Relaxed surfaces of MgSO4 (Pnma)

Miller indices refer to the conventional cell with roughly a = 8.6 Å, b = 6.7 Å, c = 4.7 Å. A slab's termination, or an adsorbate's site, needn't be the most stable one. Unless it was free, the lattice is the bulk crystal's, which may come from another functional.

A (121) slab (16 Mg, 64 O and 16 S atoms), relaxed in r2SCAN with the first 42 atoms held:
96
Lattice="9.8376 0 0 -4.5964 10.6623 0 0 0 25.5222" pbc="T T F"
O 5.939 1.644 10.644
O 7.371 3.551 10.611
O 4.337 4.924 10.56
S 2.477 2.006 10.933
S 7.285 2.163 11.059
O 3.036 7.515 11.075
O 2.038 9.694 11.261
Mg 0 0 11.461
Mg 4.919 0 11.461
Mg -2.298 5.331 11.461
Mg 2.621 5.331 11.461
O 3.203 0.968 11.661
O 2.205 3.147 11.846
S -2.043 8.499 11.863
S 2.764 8.657 11.989
O -2.129 7.112 12.311
O -0.698 9.018 12.278
O 0.905 5.739 12.361
O 7.371 2.03 12.511
O -3.136 9.287 12.493
O 4.043 9.269 12.479
O 0.169 1.22 13.012
O -1.1 4.643 13.043
O 6.079 4.625 13.029
O 3.641 4.895 13.244
O 5.072 6.801 13.211
O 2.038 8.174 13.161
S 0.179 5.256 13.533
O 5.334 0.103 13.676
S 4.986 5.413 13.659
O 4.337 2.282 13.862
Mg 2.621 3.25 14.061
Mg 7.539 3.25 14.061
Mg 0.322 8.581 14.061
Mg 5.241 8.581 14.061
O 0.905 4.218 14.261
O -0.093 6.398 14.447
S 0.255 1.087 14.464
S 5.063 1.244 14.589
O 1.6 1.606 14.879
O -4.428 10.362 14.912
O -1.394 8.989 14.962
O -0.03 9.358 7.287
O 4.634 9.065 7.439
O 5.527 0.864 7.902
O 0.133 0.666 7.966
O -2.905 9.503 8.056
S 5.533 9.881 8.245
O -0.229 6.597 8.33
S 0.776 10.095 8.261
O 5.348 4.274 8.491
O 2.09 9.477 8.452
O -0.054 4.147 8.574
Mg -1.297 8.403 8.622
O 4.347 6.456 8.666
Mg 4.999 2.433 8.97
Mg 3.535 8.214 8.998
Mg -0.092 2.259 9.062
S 0.146 5.485 9.236
S 5.103 5.431 9.4
O -0.029 10.015 9.538
O 1.564 5.576 9.634
O 3.176 2.43 9.715
O 5.066 9.616 9.685
O 6.37 5.991 9.883
O 8.372 1.386 10.402
O -0.712 5.565 10.406
O -2.149 8.606 10.415
O 1.153 1.462 10.484
O 6.386 1.788 15.038
O 9.005 1.864 15.12
O 5.092 5.307 15.107
O 3.655 8.347 15.117
O 6.41 7.921 15.64
O 4.364 0.82 15.807
O 7.715 4.296 15.837
O 1.379 8.336 15.889
O 2.972 3.898 15.984
S -2.16 8.481 16.122
S 2.797 8.427 16.286
Mg 7.631 0.991 16.46
Mg -0.592 5.698 16.524
Mg 2.541 0.817 16.553
Mg 4.24 5.509 16.9
O -1.404 7.456 16.856
O 2.997 9.766 16.948
O -2.405 9.639 17.031
O 0.853 4.436 17.07
O 3.172 7.315 17.192
S 2.167 3.817 17.261
S 7.248 4.031 17.277
O 5.848 4.409 17.467
O 2.013 2.386 17.62
O 7.406 2.584 17.556
O -1.692 4.847 18.083
O 2.973 4.554 18.235

A (210) slab (24 Mg, 96 O and 24 S atoms), relaxed in r2SCAN with the first 60 atoms held:
144
Lattice="9.5097 0 0 0 15.8643 0 0 0 25.169" pbc="T T F"
O 0.184 2.086 10.616
O 4.939 2.086 10.616
O 2.193 10.019 10.616
O 6.948 10.019 10.616
Mg 0 0 10.776
Mg 4.755 0 10.776
Mg 2.377 7.932 10.776
Mg 7.132 7.932 10.776
O 2.561 5.846 10.936
O 7.316 5.846 10.936
O 4.571 13.778 10.936
O 9.326 13.778 10.936
O 3.154 3.758 11.924
O 7.909 3.758 11.924
O 0.777 7.725 11.924
O 5.532 7.725 11.924
O 3.978 11.691 11.924
O 8.733 11.691 11.924
O 1.6 15.657 11.924
O 6.355 15.657 11.924
S 2.492 5.032 12.195
S 7.247 5.032 12.195
S 4.64 12.964 12.195
S 9.395 12.964 12.195
O 3.674 0.817 12.58
O 8.429 0.817 12.58
Mg 0 2.797 12.584
Mg 4.755 2.797 12.584
O 1.081 4.777 12.589
O 5.836 4.777 12.589
O 3.458 8.749 12.58
O 8.213 8.749 12.58
Mg 2.377 10.729 12.584
Mg 7.132 10.729 12.584
O 1.296 12.71 12.589
O 6.051 12.71 12.589
S 2.263 0.562 12.974
S 7.017 0.562 12.974
S 0.115 8.495 12.974
S 4.87 8.495 12.974
O 1.6 1.836 13.245
O 6.355 1.836 13.245
O 3.154 5.802 13.245
O 7.909 5.802 13.245
O 0.777 9.768 13.245
O 5.532 9.768 13.245
O 3.978 13.734 13.245
O 8.733 13.734 13.245
O 0.184 7.681 14.233
O 4.939 7.681 14.233
O 2.193 15.613 14.233
O 6.948 15.613 14.233
Mg 0 5.595 14.393
Mg 4.755 5.595 14.393
Mg 2.377 13.527 14.393
Mg 7.132 13.527 14.393
O 4.571 3.508 14.553
O 9.326 3.508 14.553
O 2.561 11.44 14.553
O 7.316 11.44 14.553
O 7.134 0.06 7.179
O 4.753 7.992 7.179
O 2.327 0.105 7.276
O 0.051 8.037 7.276
Mg 7.493 1.773 8.076
Mg 4.394 9.705 8.076
O 0.124 1.937 8.185
O 3.942 5.952 8.168
O 8.761 5.955 8.225
O 2.254 9.869 8.185
O 3.126 13.887 8.225
O 7.945 13.884 8.168
O 5.579 2.219 8.295
O 6.308 10.152 8.295
S 4.691 7.178 8.402
S 7.197 15.11 8.402
S 9.434 7.273 8.472
S 2.453 15.205 8.472
O 6.05 6.886 8.906
O 5.838 14.818 8.906
O 3.501 3.27 9.013
O 8.386 11.202 9.013
Mg 2.411 5.121 9.053
Mg 7.21 5.193 9.098
O 1.298 6.938 9.062
Mg 4.678 13.125 9.098
Mg 9.477 13.054 9.053
O 1.079 14.87 9.062
O 8.091 3.331 9.226
O 3.796 11.264 9.226
S 0.013 2.841 9.323
O 0.899 3.974 9.347
S 2.364 10.774 9.323
O 1.479 11.907 9.347
O 7.858 0.132 9.436
S 4.878 2.958 9.371
O 4.029 8.064 9.436
S 7.01 10.89 9.371
O 3.204 0.045 9.548
O 8.684 7.977 9.548
O 5.599 4.2 9.673
O 6.288 12.132 9.673
O 3.972 1.402 15.469
O 7.915 9.334 15.469
O 6.255 5.486 15.639
O 5.632 13.418 15.639
O 1.68 5.509 15.715
O 0.698 13.441 15.715
O 8.593 1.603 15.829
S 4.631 2.667 15.804
S 9.506 2.721 15.838
O 3.294 9.535 15.829
S 7.256 10.599 15.804
S 2.381 10.654 15.838
O 1.424 2.226 15.926
O 0.953 10.158 15.926
Mg 2.513 0.315 16.08
Mg 6.927 0.552 16.122
O 8.414 6.45 16.094
Mg 9.374 8.247 16.08
Mg 4.96 8.484 16.122
O 3.473 14.382 16.094
O 6.006 2.396 16.203
O 5.881 10.328 16.203
O 3.647 6.78 16.289
O 8.24 14.713 16.289
S 7.033 6.164 16.705
S 4.855 14.096 16.705
S 2.302 6.416 16.765
S 0.076 14.349 16.765
O 3.892 3.383 16.862
O 7.995 11.316 16.862
O 9.406 3.634 16.978
O 6.423 7.507 16.958
O 1.481 7.604 16.991
O 2.481 11.566 16.978
O 5.464 15.439 16.958
O 0.897 15.536 16.991
Mg 1.987 3.865 17.058
Mg 0.391 11.797 17.058
O 7.155 5.395 17.897
O 4.732 13.328 17.897
O 2.368 5.583 17.977
O 0.009 13.515 17.977

A (011) slab (12 Mg, 48 O and 12 S atoms), relaxed in r2SCAN with the first 30 atoms held:
72
Lattice="8.1844 0 0 0 8.6122 0 0 0 26.1058" pbc="T T F"
O 2.109 5.377 11.03
O 6.201 7.541 11.03
Mg 0 0 11.118
Mg 4.092 4.306 11.118
O 1.984 1.071 11.205
O 6.076 3.235 11.205
O 8.098 5.383 12.011
O 4.006 7.536 12.011
O 5.341 5.573 12.235
S 1.289 5.846 12.179
S 5.381 7.072 12.179
O 1.249 7.345 12.235
O 7.62 1.076 12.681
O 3.528 3.23 12.681
Mg 2.711 0 13.053
Mg 6.803 4.306 13.053
O 1.894 5.383 13.425
O 5.987 7.536 13.425
O 4.173 1.267 13.871
S 0.041 1.54 13.927
S 4.133 2.766 13.927
O 0.081 3.039 13.871
O 1.416 1.076 14.095
O 5.508 3.23 14.095
O 7.531 5.377 14.9
O 3.439 7.541 14.9
Mg 5.422 0 14.988
Mg 1.33 4.306 14.988
O 7.406 1.071 15.076
O 3.313 3.235 15.076
O 4.676 5.516 7.086
O 0.614 7.395 7.121
Mg 6.234 5.043 8.186
O 2.535 5.361 8.169
S 3.861 5.942 8.24
S 8.137 6.997 8.307
O 6.643 7.256 8.263
O 3.843 7.391 8.414
O 8.116 5.447 8.47
O 1.951 1.28 8.779
O 6.257 3.168 8.78
Mg 5.356 8.403 9.33
Mg 1.384 4.36 9.399
O 4.618 5.366 9.452
O 0.5 7.515 9.562
O 4.078 1.083 10.014
O 6.844 1.213 10.008
S 2.688 1.577 9.968
S 6.851 2.701 10.042
O 2.831 3.091 10.07
O 0.052 3.143 10.185
O 1.278 7.449 15.921
O 6.683 7.397 16.036
O 5.437 5.389 16.091
O 2.671 5.519 16.097
S 6.827 5.883 16.137
S 2.663 7.007 16.063
O 0.83 3.209 16.544
Mg 8.13 0.054 16.707
O 4.896 1.06 16.653
Mg 4.158 4.097 16.775
O 7.563 5.586 17.326
O 3.258 7.474 17.326
O 1.398 1.141 17.636
O 5.671 3.085 17.692
S 1.378 2.691 17.799
O 2.871 2.95 17.843
Mg 3.28 0.737 17.919
O 6.979 1.055 17.937
S 5.654 1.636 17.865
O 4.838 1.21 19.02
O 0.716 3.089 18.985

A (101) slab (12 Mg, 48 O and 12 S atoms), relaxed in r2SCAN:
72
Lattice="6.6616 0 0 0 9.8376 0 0 0 28.0422" pbc="T T F"
O 1.769 7.764 7.14
O 0.575 2.422 7.528
O 2.927 1.981 8.212
S 1.571 2.471 8.545
S 1.713 7.467 8.528
O 0.5 6.711 8.942
O 2.898 6.726 9.032
O 1.689 3.905 9.073
O 1.653 8.794 9.335
Mg 3.025 0.509 9.701
O 1.205 1.564 9.724
Mg 3.205 5.029 9.971
Mg 0.197 5.063 9.952
Mg 6.622 9.803 10.017
O 4.971 1.259 10.259
O 5.14 8.381 10.256
O 5.031 5.931 10.502
O 6.11 3.363 10.627
O 3.711 3.234 10.718
S 4.97 2.554 11.029
S 5.073 7.267 11.22
O 1.715 5.374 11.366
O 2.844 0.179 11.681
O 0.404 0.115 11.932
O 3.859 7.35 12.035
O 6.281 7.256 12.056
O 5.039 2.27 12.489
S 1.703 0.244 12.589
S 1.727 5.069 12.825
O 0.515 4.331 13.149
O 2.948 4.345 13.147
O 1.727 1.602 13.238
O 1.731 6.337 13.612
O 1.807 8.995 13.6
Mg 0.037 2.602 13.964
Mg 3.368 2.628 14.026
Mg 0.062 7.512 14.008
Mg 3.393 7.555 13.982
O 5.138 6.073 14.39
O 5.062 8.73 14.378
O 3.846 0.899 14.841
O 6.279 0.885 14.844
O 5.058 3.628 14.752
S 5.057 0.162 15.165
S 5.034 4.986 15.401
O 1.708 2.96 15.501
O 2.95 7.812 15.934
O 0.528 7.718 15.955
O 3.735 5.115 16.058
O 6.175 5.051 16.309
O 5.046 9.693 16.624
S 1.742 7.801 16.77
S 1.639 2.676 16.961
O 0.38 1.996 17.272
O 2.78 1.867 17.363
O 1.7 9.136 17.488
O 1.64 3.971 17.731
O 1.809 6.687 17.734
Mg 3.528 0.167 18.038
Mg 6.536 0.201 18.019
Mg 3.291 5.265 17.973
O 4.536 3.666 18.267
Mg 6.356 4.721 18.289
O 4.984 6.273 18.655
O 5.02 1.325 18.918
O 6.229 8.342 18.958
O 3.831 8.357 19.048
S 4.902 2.759 19.445
S 5.044 7.601 19.462
O 6.257 3.249 19.778
O 3.905 2.809 20.462
O 5.1 7.304 20.85

A (021) slab (16 Mg, 64 O and 16 S atoms), relaxed in r2SCAN with the first 44 atoms held:
96
Lattice="8.6122 0 0 0 11.6108 0 0 0 26.7528" pbc="T T F"
O 3.039 4.663 11.225
O 3.23 1.017 11.252
Mg 0 1.911 11.33
S 1.54 4.72 11.264
Mg 0 7.716 11.33
O 5.383 2.805 11.409
S 7.072 10.713 11.396
O 5.573 10.77 11.436
O 1.076 3.479 11.881
O 5.377 5.699 11.951
O 1.071 5.876 12.074
O 5.383 8.095 12.144
O 1.267 0.805 12.589
S 2.766 0.861 12.628
O 1.076 8.77 12.616
Mg 4.306 3.858 12.694
Mg 4.306 9.664 12.694
S 5.846 6.855 12.76
O 7.345 6.912 12.8
O 7.536 10.557 12.773
O 3.23 11.232 13.245
O 7.541 1.841 13.315
O 3.235 2.017 13.438
O 7.536 4.237 13.508
O 3.23 4.912 13.98
S 1.54 8.614 13.992
O 3.039 8.557 13.953
Mg 0 0 14.058
S 7.072 2.997 14.124
Mg 0 5.805 14.058
O 5.383 6.699 14.137
O 5.573 3.053 14.164
O 1.076 7.374 14.609
O 5.377 9.593 14.679
O 1.071 9.77 14.802
O 5.383 0.379 14.872
O 1.076 1.053 15.344
O 1.267 4.699 15.317
Mg 4.306 1.947 15.422
S 2.766 4.756 15.357
Mg 4.306 7.753 15.422
O 7.536 2.841 15.501
S 5.846 10.749 15.488
O 7.345 10.806 15.528
O 0.795 2.091 7.457
O 7.77 5.481 7.946
O 7.705 7.922 8.004
O 2.641 0.653 8.304
O 3.119 9.077 8.339
O 0.389 11.434 8.288
S 1.227 1.049 8.422
Mg 8.591 3.733 8.606
O 5.738 6.638 8.61
S 7.21 6.667 8.637
Mg 8.554 9.566 8.788
O 5.302 1.561 9.335
O 5.116 3.981 9.317
O 1.045 1.713 9.732
S 2.818 8.691 9.691
Mg 3.977 0.062 9.764
O 7.224 2.94 9.883
O 1.093 4.821 9.867
O 1.309 8.605 9.867
S 5.715 2.815 9.98
Mg 4.535 5.8 10.017
O 7.627 6.646 10.056
O 3.338 7.386 10.122
O 7.523 9.532 10.579
O 3.32 9.764 10.628
O 7.584 0.304 10.761
O 3.278 3.554 15.992
O 7.626 5.705 16.125
O 3.217 5.937 16.173
O 7.644 8.083 16.631
O 3.321 8.823 16.697
Mg 0.229 9.669 16.736
S 1.409 1.044 16.773
O 2.918 0.918 16.87
O 5.615 6.864 16.886
O 5.399 10.648 16.886
O 5.351 2.145 17.021
Mg 8.283 3.796 16.989
S 7.125 6.778 17.062
O 0.996 2.297 17.418
O 0.81 11.488 17.436
Mg 4.248 5.903 17.965
Mg 4.285 0.126 18.147
O 1.432 8.831 18.143
S 2.904 8.802 18.116
S 5.533 2.809 18.331
O 6.948 3.205 18.449
O 7.426 6.392 18.414
O 4.695 4.035 18.464
O 3.399 7.547 18.749
O 3.464 9.988 18.807
O 5.101 1.767 19.296

A (111) slab (12 Mg, 48 O and 12 S atoms), relaxed in r2SCAN with the first 28 atoms held:
72
Lattice="8.1844 0 0 2.7624 9.4418 0 0 0 24.9102" pbc="T T F"
O 8.749 7.514 10.588
Mg 4.092 3.928 10.69
Mg 5.473 8.649 10.69
O 7.62 0.341 10.792
O 2.109 4.941 11.049
O 3.528 2.305 11.675
O 8.098 4.544 11.946
O 6.201 6.914 11.936
O 4.173 0.027 11.955
S 8.226 0.254 12.119
O 4.178 9.203 12.082
O 5.341 4.625 12.228
S 9.473 4.898 12.289
Mg 6.803 3.135 12.455
Mg 8.184 7.855 12.455
S 4.133 1.371 12.621
O 8.266 1.644 12.682
S 5.381 6.016 12.792
O 4.006 6.507 12.828
O 5.508 1.726 12.964
O 9.433 6.242 12.955
O 10.168 8.797 12.974
O 1.894 3.964 13.235
O 3.313 1.328 13.861
O 5.987 5.928 14.118
Mg 1.33 2.341 14.22
Mg 2.711 7.062 14.22
O 7.62 8.197 14.322
O 3.457 1.505 7.309
O 4.745 6.664 7.554
O 1.165 1.24 8.084
O 5.804 3.699 8.056
Mg 4.829 0.452 8.3
O 9.021 8.358 8.339
S 2.506 1.704 8.422
O 2.58 6.086 8.488
O 6.532 1.461 8.569
O 8.102 6.103 8.731
S 3.973 6.53 8.745
O 2.537 3.122 8.869
Mg 10.748 9.408 8.887
S 6.565 2.944 8.995
Mg 9.462 4.689 9.103
O 7.972 3.324 9.156
S 8.202 7.452 9.237
O 6.874 8.128 9.21
O 3.874 7.932 9.431
O 3.067 0.891 9.543
O 4.558 5.644 9.777
O 5.93 2.951 10.367
O 7.673 3.252 14.617
O 3.275 5.409 15.181
O 0.824 0.572 15.28
O 5.459 2.944 15.438
O 4.445 7.791 15.628
O 9.613 7.867 15.673
S 8.134 8.166 15.688
Mg 4.044 1.658 15.769
O 2.654 3.118 15.816
S 6.826 3.314 15.857
Mg 5.28 5.859 16.007
O 5.413 0.181 16.192
S 4.335 9.13 16.263
S 2.818 4.552 16.35
O 6.815 4.644 16.434
O 2.864 0.263 16.572
Mg 7.323 0.414 16.561
O 7.358 7.334 16.555
O 7.341 2.333 16.832
O 1.58 4.987 16.905
O 4.005 4.607 17.234
O 3.474 9.056 17.453

A (110) slab (8 Mg, 32 O and 8 S atoms), relaxed in r2SCAN with the first 22 atoms held:
48
Lattice="4.7549 0 0 0 10.8879 0 0 0 25.466" pbc="T T F"
O 3.458 10.39 10.754
O 4.571 4.791 10.874
S 0.115 10.019 11.041
O 3.978 2.494 11.112
Mg 2.377 1.368 11.416
Mg 0 6.812 11.416
O 0.777 0.242 11.719
S 4.64 3.605 11.791
O 0.184 8.833 11.958
O 1.296 3.234 12.078
O 1.6 6.235 12.429
O 3.978 3.983 13.037
O 3.674 6.984 13.388
O 2.561 1.385 13.508
S 2.263 6.613 13.675
O 3.154 9.976 13.747
Mg 2.377 3.406 14.05
Mg 0 8.85 14.05
S 2.492 0.199 14.425
O 1.6 7.724 14.354
O 2.193 5.427 14.592
O 1.081 10.716 14.712
O 1.694 1.86 7.055
O 3.574 2.942 8.16
S 2.205 2.409 8.274
O 2.559 8.306 8.272
O 3.219 5.988 8.392
Mg 4.523 4.55 8.836
O 1.387 3.47 8.904
Mg 2.457 10.145 8.994
S 2.526 7.073 9.107
O 2.246 1.248 9.307
O 1.134 6.663 9.413
O 0.712 9.671 9.752
O 3.206 7.392 10.38
O 0.828 2.826 15.086
O 3.089 0.547 15.714
O 3.512 3.555 16.053
O 4.623 8.971 16.159
S 0.148 3.146 16.359
Mg 0.079 0.073 16.472
Mg 2.146 5.668 16.63
O 3.765 6.748 16.562
O 0.842 4.23 17.074
O 0.182 1.912 17.194
S 4.582 7.809 17.192
O 1.196 7.276 17.306
O 4.071 8.358 18.411
